Relaxed structures: Fm-3m Al(111) on P3121 Se(10-10)

13 cells of Al(111) on 4 of Se(10-10), with [13-4] along [2-42-3]; the film is strained by −0.8% and −1.8% in the plane and +1.2% along its normal. The learned potential PET-MAD placed the film on the substrate, for up to three pairs of terminations. DFT then relaxed up to 6 Å on each side of the interface, with the rest of the substrate held and the rest of the film rigid, and the same atoms of each slab alone.

The interface (Al78Se72), relaxed in r2SCAN+rVV10:
150
Lattice="8.6239 5.0312 0 -8.6239 5.0312 0 0 0 48" pbc="T T F"
Se -6.022 4.926 6.589
Se -1.71 4.926 6.589
Se 2.602 4.926 6.589
Se 6.913 4.926 6.589
Se 1.185 1.598 7.368
Se -3.128 6.629 7.368
Se 1.185 6.629 7.368
Se 5.496 6.629 7.368
Se -1.692 3.26 8.284
Se 2.619 3.26 8.284
Se -1.692 8.291 8.284
Se 2.619 8.291 8.284
Se -8.168 5.018 10.469
Se -3.856 5.018 10.469
Se 0.455 5.018 10.469
Se 4.768 5.018 10.469
Se -0.982 1.677 11.313
Se -5.294 6.708 11.313
Se -0.982 6.708 11.313
Se 3.33 6.708 11.313
Se -3.821 3.354 12.164
Se 0.491 3.354 12.164
Se 4.803 3.354 12.164
Se 0.491 8.385 12.164
Se -5.977 5.031 14.197
Se -1.665 5.031 14.197
Se 2.647 5.031 14.197
Se 6.959 5.031 14.197
Se 1.174 1.677 15.048
Se -3.138 6.708 15.048
Se 1.174 6.708 15.048
Se 5.486 6.708 15.048
Se -1.665 3.354 15.899
Se 2.647 3.354 15.899
Se -1.665 8.385 15.899
Se 2.647 8.385 15.899
Se -8.133 5.031 17.931
Se -3.821 5.031 17.931
Se 0.491 5.031 17.931
Se 4.803 5.031 17.931
Se -0.982 1.677 18.782
Se -5.294 6.708 18.782
Se -0.982 6.708 18.782
Se 3.33 6.708 18.782
Se -3.821 3.354 19.633
Se 0.491 3.354 19.633
Se 4.803 3.354 19.633
Se 0.491 8.385 19.633
Se -5.977 5.031 21.666
Se -1.665 5.031 21.666
Se 2.647 5.031 21.666
Se 6.959 5.031 21.666
Se -3.107 6.744 22.38
Se 5.459 6.697 22.403
Se 1.113 6.768 22.415
Se 1.178 1.731 22.613
Se -1.771 3.349 23.38
Se -1.679 8.42 23.35
Se -5.681 3.658 23.575
Se 2.947 3.832 23.754
Se 0.386 5.862 24.496
Se 0.787 0.878 24.745
Se -4.206 4.885 24.999
Se 3.979 5.282 25.279
Se -5.876 6.443 25.912
Se 2.014 6.629 25.947
Se -2.078 1.412 27.17
Se -1.536 5.619 27.185
Al -2.451 3.601 27.848
Se 4.947 3.146 27.957
Se 1.234 3.441 28.022
Se -4.878 3.53 28.031
Se 0.088 8.872 27.953
Al -1.152 5.712 29.616
Al 6.305 6.236 29.611
Al -1.77 8.543 29.595
Al 0.319 0.409 29.814
Al -0.485 3.094 29.819
Al 1.62 5.122 29.759
Al 2.263 2.266 29.869
Al 4.233 4.424 29.88
Al -3.689 6.614 29.878
Al 3.587 6.991 29.897
Al 0.879 7.623 29.875
Al -5.655 4.763 29.961
Al 0.016 4.691 32.041
Al 0.696 1.999 32.138
Al -1.998 2.73 32.122
Al 5.338 3.152 32.118
Al 2.668 3.925 32.115
Al -7.289 4.298 32.122
Al 7.34 5.065 32.052
Al -2.601 5.415 32.069
Al -0.673 7.382 32.073
Al -4.595 3.521 32.164
Al 4.711 5.86 32.186
Al -5.243 6.245 32.238
Al 2.03 6.616 32.214
Al -0.866 1.602 34.47
Al -3.52 2.376 34.47
Al 3.778 2.763 34.47
Al 1.124 3.537 34.47
Al -1.53 4.311 34.47
Al 5.768 4.699 34.47
Al -4.183 5.085 34.47
Al 3.114 5.473 34.47
Al -6.837 5.859 34.47
Al 0.461 6.247 34.47
Al -2.193 7.021 34.47
Al 2.451 8.182 34.47
Al -0.203 8.956 34.47
Al 0.24 0.441 36.794
Al 2.23 2.376 36.794
Al -0.424 3.15 36.794
Al -3.077 3.924 36.794
Al 4.22 4.311 36.794
Al -5.731 4.699 36.794
Al 1.566 5.085 36.794
Al -1.087 5.859 36.794
Al 6.21 6.247 36.794
Al -3.741 6.634 36.794
Al 3.556 7.021 36.794
Al 0.903 7.795 36.794
Al -1.751 8.569 36.794
Al 0.67 1.987 39.111
Al -1.983 2.761 39.111
Al 5.314 3.148 39.111
Al -4.636 3.535 39.111
Al 2.661 3.922 39.111
Al -7.29 4.309 39.111
Al 0.007 4.696 39.111
Al 7.304 5.083 39.111
Al -2.646 5.47 39.111
Al 4.651 5.857 39.111
Al -5.3 6.244 39.111
Al 1.997 6.631 39.111
Al -0.656 7.405 39.111
Al -0.884 1.598 41.447
Al -3.537 2.372 41.447
Al 3.76 2.759 41.447
Al 1.107 3.533 41.447
Al -1.547 4.307 41.447
Al 5.75 4.694 41.447
Al -4.201 5.081 41.447
Al 3.097 5.468 41.447
Al -6.854 5.855 41.447
Al 0.443 6.242 41.447
Al -2.21 7.016 41.447
Al 2.433 8.177 41.447
Al -0.22 8.951 41.447

The strained slab of Fm-3m Al(111) alone (Al78), relaxed in r2SCAN+rVV10:
78
Lattice="8.6239 5.0312 0 -8.6239 5.0312 0 0 0 25.6" pbc="T T F"
Al 0.281 0.405 6.998
Al 2.271 2.34 6.998
Al -0.382 3.114 6.998
Al -3.036 3.888 6.998
Al 4.261 4.275 6.998
Al -5.689 4.662 6.998
Al 1.608 5.049 6.998
Al -1.045 5.823 6.998
Al 6.252 6.21 6.998
Al -3.699 6.597 6.998
Al 3.598 6.984 6.998
Al 0.945 7.758 6.998
Al -1.709 8.532 6.998
Al 0.715 1.966 9.344
Al -1.938 2.74 9.344
Al 5.359 3.127 9.344
Al -4.592 3.514 9.344
Al 2.705 3.901 9.344
Al -7.245 4.288 9.344
Al 0.052 4.675 9.344
Al 7.349 5.062 9.344
Al -2.602 5.449 9.344
Al 4.695 5.836 9.344
Al -5.255 6.223 9.344
Al 2.042 6.61 9.344
Al -0.612 7.384 9.344
Al -0.844 1.58 11.638
Al -3.498 2.354 11.638
Al 3.799 2.741 11.638
Al 1.146 3.515 11.638
Al -1.508 4.29 11.638
Al 5.789 4.676 11.638
Al -4.161 5.063 11.638
Al 3.136 5.45 11.638
Al -6.815 5.837 11.638
Al 0.482 6.225 11.638
Al -2.171 6.999 11.638
Al 2.473 8.16 11.638
Al -0.181 8.934 11.638
Al 0.261 0.419 13.962
Al 2.251 2.354 13.962
Al -0.402 3.128 13.962
Al -3.056 3.902 13.962
Al 4.242 4.29 13.962
Al -5.709 4.676 13.962
Al 1.588 5.063 13.962
Al -1.065 5.838 13.962
Al 6.232 6.225 13.962
Al -3.719 6.612 13.962
Al 3.578 6.999 13.962
Al 0.925 7.773 13.962
Al -1.729 8.547 13.962
Al 0.692 1.965 16.279
Al -1.961 2.739 16.279
Al 5.336 3.126 16.279
Al -4.615 3.513 16.279
Al 2.682 3.9 16.279
Al -7.268 4.287 16.279
Al 0.029 4.674 16.279
Al 7.326 5.061 16.279
Al -2.625 5.448 16.279
Al 4.673 5.835 16.279
Al -5.278 6.222 16.279
Al 2.019 6.609 16.279
Al -0.635 7.383 16.279
Al -0.862 1.576 18.615
Al -3.515 2.35 18.615
Al 3.782 2.737 18.615
Al 1.128 3.511 18.615
Al -1.525 4.285 18.615
Al 5.772 4.672 18.615
Al -4.179 5.059 18.615
Al 3.118 5.446 18.615
Al -6.832 5.833 18.615
Al 0.465 6.22 18.615
Al -2.189 6.994 18.615
Al 2.455 8.155 18.615
Al -0.199 8.929 18.615
